Relaxed crystal structures

Ti3TaIn2N2 (P3m1), relaxed in r2SCAN:
{"group": "P3m1", "cell": {"a": 3.065, "c": 14.226}, "sites": [["Ti", "1a", 0, 0, 0], ["Ti", "1a", 0, 0, 0.3359], ["Ti", "1b", "1/3", "2/3", 0.4942], ["Ta", "1b", "1/3", "2/3", 0.8328], ["In", "1a", 0, 0, 0.6613], ["In", "1b", "1/3", "2/3", 0.1678], ["N", "1c", "2/3", "1/3", 0.4146], ["N", "1c", "2/3", "1/3", 0.9237]]}

Zr3TaGa2N2 (P3m1), relaxed in r2SCAN:
{"group": "P3m1", "cell": {"a": 3.208, "c": 13.886}, "sites": [["Zr", "1a", 0, 0, 0], ["Zr", "1a", 0, 0, 0.3241], ["Zr", "1b", "1/3", "2/3", 0.51], ["Ta", "1b", "1/3", "2/3", 0.8229], ["Ga", "1a", 0, 0, 0.6709], ["Ga", "1b", "1/3", "2/3", 0.162], ["N", "1c", "2/3", "1/3", 0.4163], ["N", "1c", "2/3", "1/3", 0.9067]]}
